Relaxed structures from a DFT study of the reaction GeH2* → GeH* + H* (decomposition of an adsorbed fragment; the group's H moves to a surface Si atom that is two bonds from its site) bridging the two atoms of one dimer (Si and Si) on otherwise clean Si0.5Ge0.5(001)-2×1, strained to the lattice of Si (−2.0%)

They can include metastable forms and reference structures, such as a clean host or a free molecule. Learned potentials proposed many of the starting structures, and made any amorphous part.

A slab (Ge56H34Si57), relaxed in r2SCAN+rVV10 with the first 64 atoms held:
147
Lattice="15.3748 0 0 0 15.3748 0 0 0 25" pbc="T T F"
H 1.922 0.803 6.033
H 5.766 0.766 6
H 9.609 0.803 6.033
H 13.453 0.766 6
H 1.922 3.04 6.033
H 9.609 3.04 6.033
H 5.766 3.078 6
H 13.453 3.078 6
H 1.922 4.647 6.033
H 5.766 4.647 6.033
H 9.609 4.61 6
H 13.453 4.61 6
H 1.922 6.884 6.033
H 5.766 6.884 6.033
H 9.609 6.921 6
H 13.453 6.921 6
H 1.922 8.453 6
H 5.766 8.453 6
H 9.609 8.453 6
H 13.453 8.491 6.033
H 13.453 10.728 6.033
H 1.922 10.765 6
H 5.766 10.765 6
H 9.609 10.765 6
H 1.922 12.335 6.033
H 5.766 12.335 6.033
H 9.609 12.297 6
H 13.453 12.335 6.033
H 1.922 14.571 6.033
H 5.766 14.571 6.033
H 9.609 14.609 6
H 13.453 14.571 6.033
Si 1.922 1.922 7.018
Ge 5.766 1.922 7.018
Si 9.609 1.922 7.018
Ge 13.453 1.922 7.018
Si 1.922 5.766 7.018
Si 5.766 5.766 7.018
Ge 9.609 5.766 7.018
Ge 13.453 5.766 7.018
Ge 1.922 9.609 7.018
Ge 5.766 9.609 7.018
Ge 9.609 9.609 7.018
Si 13.453 9.609 7.018
Si 1.922 13.453 7.018
Si 5.766 13.453 7.018
Ge 9.609 13.453 7.018
Si 13.453 13.453 7.018
Si 0 1.922 8.424
Ge 3.844 1.922 8.424
Si 7.687 1.922 8.424
Ge 11.531 1.922 8.424
Ge 0 5.766 8.424
Si 3.844 5.766 8.424
Ge 7.687 5.766 8.424
Ge 11.531 5.766 8.424
Ge 0 9.609 8.424
Si 3.844 9.609 8.424
Si 7.687 9.609 8.424
Si 11.531 9.609 8.424
Ge 0 13.453 8.424
Ge 3.844 13.453 8.424
Si 7.687 13.453 8.424
Si 11.531 13.453 8.424
Si 7.67 0 9.793
Si 15.325 0.026 9.809
Ge 7.665 3.817 9.833
Si 11.596 3.847 9.83
Ge 15.333 3.814 9.841
Si 3.892 3.866 9.785
Ge 3.827 7.688 9.816
Ge 11.535 7.72 9.849
Si 15.346 7.688 9.821
Ge 3.875 11.505 9.831
Si 7.704 11.526 9.775
Si 11.558 11.53 9.782
Si 15.365 11.534 9.814
Ge 7.669 7.713 9.854
Ge 11.547 15.343 9.861
Ge 3.837 15.373 9.873
Si 1.852 0.026 11.146
Ge 1.979 3.812 11.144
Si 1.869 7.714 11.14
Si 1.906 11.511 11.117
Si 9.626 11.52 11.098
Ge 9.655 3.811 11.164
Si 9.601 7.728 11.203
Si 9.561 15.357 11.16
Ge 5.739 3.834 11.315
Si 13.443 3.824 11.298
Ge 5.732 7.697 11.334
Ge 13.477 7.722 11.315
Ge 5.833 11.531 11.283
Ge 13.469 11.547 11.273
Ge 5.791 15.369 11.319
Si 13.473 15.372 11.288
Si 1.924 1.893 12.521
Si 9.577 1.883 12.516
Ge 1.919 5.787 12.536
Si 1.9 9.627 12.463
Si 9.631 9.642 12.512
Ge 1.907 13.446 12.494
Si 9.594 13.416 12.46
Ge 9.641 5.787 12.551
Si 13.457 1.911 12.665
Si 13.48 9.647 12.745
Si 13.496 13.483 12.707
Ge 5.73 1.913 12.822
Ge 13.505 5.742 12.756
Ge 5.748 5.763 12.802
Ge 5.735 9.631 12.799
Ge 5.79 13.433 12.81
Ge 0.044 1.867 14.037
Ge 11.477 1.964 14.005
Si 0.097 9.55 13.995
Si 7.792 9.621 14.036
Si 3.666 9.703 14.03
Ge 11.475 13.293 13.992
Ge 7.802 1.823 14.12
Si 3.69 1.992 14.076
Ge 7.778 5.793 14.133
Ge 11.498 5.765 14.122
Si 0.094 5.917 14.118
Ge 11.473 9.688 14.056
Si 3.744 13.272 14.08
Si 7.842 13.526 14.065
Si 0.047 13.573 14.07
Ge 3.761 5.632 14.218
Si 0.953 3.895 14.842
Si 2.795 7.693 14.812
Si 0.947 11.567 14.778
Si 8.765 11.558 14.846
Ge 2.856 15.308 14.883
Ge 10.506 15.312 14.867
Si 10.86 3.832 15.334
Si 10.938 7.735 15.285
Si 8.383 7.758 15.298
Ge 8.423 3.815 15.399
Si 0.568 7.771 15.518
Si 8.229 15.307 15.585
Ge 0.475 -0.001 15.69
Ge 3.209 3.737 15.747
Ge 3.218 11.483 15.662
Ge 11.038 11.522 15.712
H 11.472 3.748 16.689
Ge 9.673 7.724 17.331
H 9.697 9.31 17.315
